Relaxed structures from a DFT study of N2H4 adsorbed on bare Mo(110)

They can include metastable forms and reference structures, such as a clean host or a free molecule. Learned potentials proposed many of the starting structures, and made any amorphous part.

A slab (H4Mo64N2), relaxed in r2SCAN+rVV10 with the first 32 atoms held:
70
Lattice="10.8912 0 0 -3.6304 10.2683 0 0 0 24" pbc="T T F"
Mo 0.908 1.284 5
Mo 3.63 1.284 5
Mo 6.353 1.284 5
Mo 9.076 1.284 5
Mo 0 3.851 5
Mo 2.723 3.851 5
Mo 5.446 3.851 5
Mo 8.168 3.851 5
Mo -0.908 6.418 5
Mo 1.815 6.418 5
Mo 4.538 6.418 5
Mo 7.261 6.418 5
Mo -1.815 8.985 5
Mo 0.908 8.985 5
Mo 3.63 8.985 5
Mo 6.353 8.985 5
Mo 0 0 7.223
Mo 2.723 0 7.223
Mo 5.446 0 7.223
Mo 8.168 0 7.223
Mo -0.908 2.567 7.223
Mo 1.815 2.567 7.223
Mo 4.538 2.567 7.223
Mo 7.261 2.567 7.223
Mo -1.815 5.134 7.223
Mo 0.908 5.134 7.223
Mo 3.63 5.134 7.223
Mo 6.353 5.134 7.223
Mo -2.723 7.701 7.223
Mo 0 7.701 7.223
Mo 2.723 7.701 7.223
Mo 5.446 7.701 7.223
Mo 2.726 3.84 9.449
Mo -0.911 6.42 9.443
Mo 7.264 6.414 9.443
Mo 3.627 8.995 9.449
Mo 0.909 1.285 9.456
Mo 3.631 1.282 9.451
Mo 6.352 1.285 9.451
Mo 9.075 1.282 9.456
Mo -0.003 3.849 9.453
Mo 8.168 3.849 9.451
Mo 5.435 3.857 9.453
Mo 1.828 6.413 9.462
Mo 4.525 6.422 9.462
Mo -1.815 8.986 9.451
Mo 0.918 8.978 9.453
Mo 6.356 8.986 9.452
Mo 0.864 5.107 11.538
Mo 5.489 7.727 11.538
Mo -0.001 0.011 11.595
Mo 8.177 0.008 11.591
Mo 1.807 2.558 11.591
Mo 4.529 2.574 11.59
Mo 7.254 2.572 11.588
Mo 9.984 2.555 11.595
Mo 6.358 5.145 11.588
Mo 9.061 5.139 11.592
Mo -2.708 7.696 11.591
Mo -0.006 7.69 11.588
Mo -0.901 10.264 11.588
Mo 1.824 10.26 11.59
Mo 3.678 5.107 11.674
Mo 2.675 7.728 11.674
N 3.232 5.69 13.846
N 3.119 7.144 13.847
H 2.31 5.314 14.067
H 4.042 7.521 14.063
H 3.892 5.371 14.555
H 2.462 7.463 14.558

A slab (H4Mo64N2), relaxed in r2SCAN+rVV10 with the first 32 atoms held:
70
Lattice="10.8912 0 0 -3.6304 10.2683 0 0 0 24" pbc="T T F"
Mo 0.908 1.284 5
Mo 3.63 1.284 5
Mo 6.353 1.284 5
Mo 9.076 1.284 5
Mo 0 3.851 5
Mo 2.723 3.851 5
Mo 5.446 3.851 5
Mo 8.168 3.851 5
Mo -0.908 6.418 5
Mo 1.815 6.418 5
Mo 4.538 6.418 5
Mo 7.261 6.418 5
Mo -1.815 8.985 5
Mo 0.908 8.985 5
Mo 3.63 8.985 5
Mo 6.353 8.985 5
Mo 0 0 7.223
Mo 2.723 0 7.223
Mo 5.446 0 7.223
Mo 8.168 0 7.223
Mo -0.908 2.567 7.223
Mo 1.815 2.567 7.223
Mo 4.538 2.567 7.223
Mo 7.261 2.567 7.223
Mo -1.815 5.134 7.223
Mo 0.908 5.134 7.223
Mo 3.63 5.134 7.223
Mo 6.353 5.134 7.223
Mo -2.723 7.701 7.223
Mo 0 7.701 7.223
Mo 2.723 7.701 7.223
Mo 5.446 7.701 7.223
Mo 3.63 1.278 9.445
Mo -0.001 3.852 9.448
Mo 5.446 3.851 9.447
Mo 0.904 1.282 9.453
Mo 6.338 1.294 9.459
Mo 9.075 1.282 9.451
Mo 2.739 3.839 9.46
Mo 8.172 3.851 9.451
Mo -0.907 6.418 9.454
Mo 1.816 6.417 9.451
Mo 4.536 6.421 9.456
Mo 7.26 6.417 9.454
Mo -1.814 8.987 9.455
Mo 0.908 8.982 9.452
Mo 3.631 8.986 9.453
Mo 6.352 8.983 9.456
Mo 5.438 -0.001 11.578
Mo 8.167 0.001 11.588
Mo 1.797 2.556 11.558
Mo 7.267 2.578 11.573
Mo 9.98 2.568 11.589
Mo -1.808 5.132 11.59
Mo 0.904 5.132 11.587
Mo 3.627 5.146 11.579
Mo 6.372 5.15 11.569
Mo -2.724 7.704 11.591
Mo 0.003 7.699 11.59
Mo 2.722 7.704 11.588
Mo 5.447 7.703 11.595
Mo -0.915 10.259 11.583
Mo 7.258 10.266 11.592
Mo 4.548 2.562 11.714
N 4.401 2.76 13.97
H 3.079 4.238 14.18
H 4.629 4.726 14.234
H 3.779 2.047 14.344
H 5.316 2.545 14.361
N 3.988 4.014 14.599

A slab (H4Mo64N2), relaxed in rev-vdW-DF2 with the first 32 atoms held:
70
Lattice="10.9054 0 0 -3.6351 10.2817 0 0 0 24.0312" pbc="T T F"
Mo 0.909 1.286 5.007
Mo 3.635 1.286 5.007
Mo 6.361 1.286 5.007
Mo 9.088 1.286 5.007
Mo 0 3.856 5.007
Mo 2.727 3.856 5.007
Mo 5.453 3.856 5.007
Mo 8.179 3.856 5.007
Mo -0.909 6.426 5.007
Mo 1.817 6.426 5.007
Mo 4.544 6.426 5.007
Mo 7.27 6.426 5.007
Mo -1.817 8.997 5.007
Mo 0.909 8.997 5.007
Mo 3.635 8.997 5.007
Mo 6.361 8.997 5.007
Mo 0 0 7.232
Mo 2.727 0 7.232
Mo 5.453 0 7.232
Mo 8.179 0 7.232
Mo -0.909 2.57 7.232
Mo 1.817 2.57 7.232
Mo 4.544 2.57 7.232
Mo 7.27 2.57 7.232
Mo -1.817 5.141 7.232
Mo 0.909 5.141 7.232
Mo 3.635 5.141 7.232
Mo 6.361 5.141 7.232
Mo -2.727 7.711 7.232
Mo 0 7.711 7.232
Mo 2.727 7.711 7.232
Mo 5.453 7.711 7.232
Mo 0.907 1.282 9.466
Mo 3.637 1.288 9.466
Mo 6.363 1.284 9.462
Mo 9.087 1.287 9.462
Mo 5.456 3.845 9.46
Mo -0.001 3.854 9.461
Mo 2.722 3.853 9.461
Mo 8.168 3.863 9.464
Mo -0.905 6.423 9.455
Mo 1.814 6.428 9.455
Mo 4.557 6.421 9.473
Mo 7.257 6.431 9.473
Mo -1.814 8.999 9.461
Mo 0.909 8.998 9.461
Mo 3.646 8.989 9.464
Mo 6.359 9.007 9.46
Mo 0.009 0.006 11.606
Mo 2.726 0.011 11.607
Mo 1.817 2.559 11.607
Mo 4.535 2.564 11.606
Mo 7.262 2.577 11.604
Mo 9.989 2.575 11.6
Mo 0.892 5.145 11.605
Mo 3.591 5.111 11.552
Mo -1.812 5.152 11.603
Mo -2.682 7.74 11.552
Mo 0.016 7.707 11.605
Mo 2.72 7.7 11.603
Mo 1.825 10.277 11.6
Mo 4.553 10.275 11.604
Mo 6.412 5.114 11.683
Mo 5.402 7.738 11.683
N 5.968 5.695 13.857
N 5.844 7.156 13.857
H 5.039 5.308 14.073
H 6.773 7.543 14.075
H 6.637 5.377 14.573
H 5.174 7.475 14.572

A slab (H4Mo64N2), relaxed in vdW-DF2 with the first 32 atoms held:
70
Lattice="11.1831 0 0 -3.7277 10.5435 0 0 0 24.6432" pbc="T T F"
Mo 0.932 1.318 5.134
Mo 3.727 1.318 5.134
Mo 6.523 1.318 5.134
Mo 9.319 1.318 5.134
Mo 0 3.954 5.134
Mo 2.796 3.954 5.134
Mo 5.592 3.954 5.134
Mo 8.387 3.954 5.134
Mo -0.932 6.59 5.134
Mo 1.864 6.59 5.134
Mo 4.66 6.59 5.134
Mo 7.456 6.59 5.134
Mo -1.864 9.226 5.134
Mo 0.932 9.226 5.134
Mo 3.727 9.226 5.134
Mo 6.523 9.226 5.134
Mo 0 0 7.417
Mo 2.796 0 7.417
Mo 5.592 0 7.417
Mo 8.387 0 7.417
Mo -0.932 2.636 7.417
Mo 1.864 2.636 7.417
Mo 4.66 2.636 7.417
Mo 7.456 2.636 7.417
Mo -1.864 5.272 7.417
Mo 0.932 5.272 7.417
Mo 3.727 5.272 7.417
Mo 6.523 5.272 7.417
Mo -2.796 7.907 7.417
Mo 0 7.907 7.417
Mo 2.796 7.907 7.417
Mo 5.592 7.907 7.417
Mo 0.93 1.314 9.71
Mo 3.729 1.321 9.71
Mo 6.525 1.316 9.707
Mo 9.318 1.32 9.707
Mo 5.596 3.944 9.706
Mo 0 3.952 9.705
Mo 2.792 3.952 9.706
Mo 8.375 3.962 9.707
Mo -0.927 6.586 9.698
Mo 1.859 6.593 9.698
Mo 4.675 6.585 9.723
Mo 7.44 6.594 9.723
Mo -1.86 9.227 9.706
Mo 0.932 9.227 9.705
Mo 3.74 9.217 9.707
Mo 6.519 9.235 9.706
Mo 3.677 5.237 11.848
Mo -2.745 7.943 11.848
Mo 0.012 0.006 11.902
Mo 2.796 0.015 11.905
Mo 1.863 2.62 11.905
Mo 4.648 2.629 11.902
Mo 7.445 2.646 11.904
Mo 10.243 2.641 11.896
Mo -1.857 5.281 11.899
Mo 0.917 5.277 11.901
Mo 0.015 7.903 11.901
Mo 2.788 7.898 11.899
Mo 1.872 10.538 11.896
Mo 4.67 10.533 11.904
Mo 6.59 5.233 11.988
Mo 5.526 7.946 11.987
N 6.143 5.842 14.245
N 5.972 7.337 14.245
H 5.236 5.443 14.499
H 6.879 7.736 14.498
H 6.823 5.566 14.96
H 5.292 7.613 14.96

A slab (H4Mo64N2), relaxed in RPBE with the first 32 atoms held:
70
Lattice="10.9969 0 0 -3.6656 10.3679 0 0 0 24.2328" pbc="T T F"
Mo 0.917 1.297 5.049
Mo 3.665 1.297 5.049
Mo 6.415 1.297 5.049
Mo 9.164 1.297 5.049
Mo 0 3.888 5.049
Mo 2.749 3.888 5.049
Mo 5.499 3.888 5.049
Mo 8.247 3.888 5.049
Mo -0.917 6.48 5.049
Mo 1.833 6.48 5.049
Mo 4.582 6.48 5.049
Mo 7.331 6.48 5.049
Mo -1.833 9.072 5.049
Mo 0.917 9.072 5.049
Mo 3.665 9.072 5.049
Mo 6.415 9.072 5.049
Mo 0 0 7.293
Mo 2.749 0 7.293
Mo 5.499 0 7.293
Mo 8.247 0 7.293
Mo -0.917 2.592 7.293
Mo 1.833 2.592 7.293
Mo 4.582 2.592 7.293
Mo 7.331 2.592 7.293
Mo -1.833 5.184 7.293
Mo 0.917 5.184 7.293
Mo 3.665 5.184 7.293
Mo 6.415 5.184 7.293
Mo -2.749 7.776 7.293
Mo 0 7.776 7.293
Mo 2.749 7.776 7.293
Mo 5.499 7.776 7.293
Mo 0.915 1.293 9.548
Mo 3.667 1.299 9.548
Mo 6.416 1.294 9.545
Mo 9.163 1.298 9.545
Mo -0.001 3.886 9.544
Mo 2.746 3.885 9.544
Mo 5.501 3.878 9.543
Mo 8.235 3.896 9.548
Mo -0.912 6.477 9.536
Mo 1.829 6.483 9.536
Mo -1.829 9.074 9.544
Mo 0.918 9.074 9.544
Mo 3.679 9.064 9.548
Mo 6.412 9.082 9.543
Mo 4.596 6.474 9.557
Mo 7.317 6.485 9.557
Mo 3.62 5.154 11.645
Mo -2.704 7.806 11.645
Mo 0.008 0.007 11.699
Mo 2.75 0.011 11.7
Mo 1.832 2.58 11.7
Mo 4.574 2.584 11.699
Mo 7.323 2.598 11.697
Mo 10.075 2.596 11.694
Mo -1.826 5.195 11.695
Mo 0.901 5.189 11.698
Mo 0.015 7.771 11.698
Mo 2.742 7.765 11.695
Mo 1.839 10.364 11.694
Mo 4.59 10.362 11.697
Mo 6.463 5.159 11.787
Mo 5.45 7.801 11.787
N 6.029 5.746 14.017
N 5.883 7.213 14.017
H 5.109 5.35 14.239
H 6.802 7.609 14.241
H 6.693 5.444 14.74
H 5.217 7.516 14.739
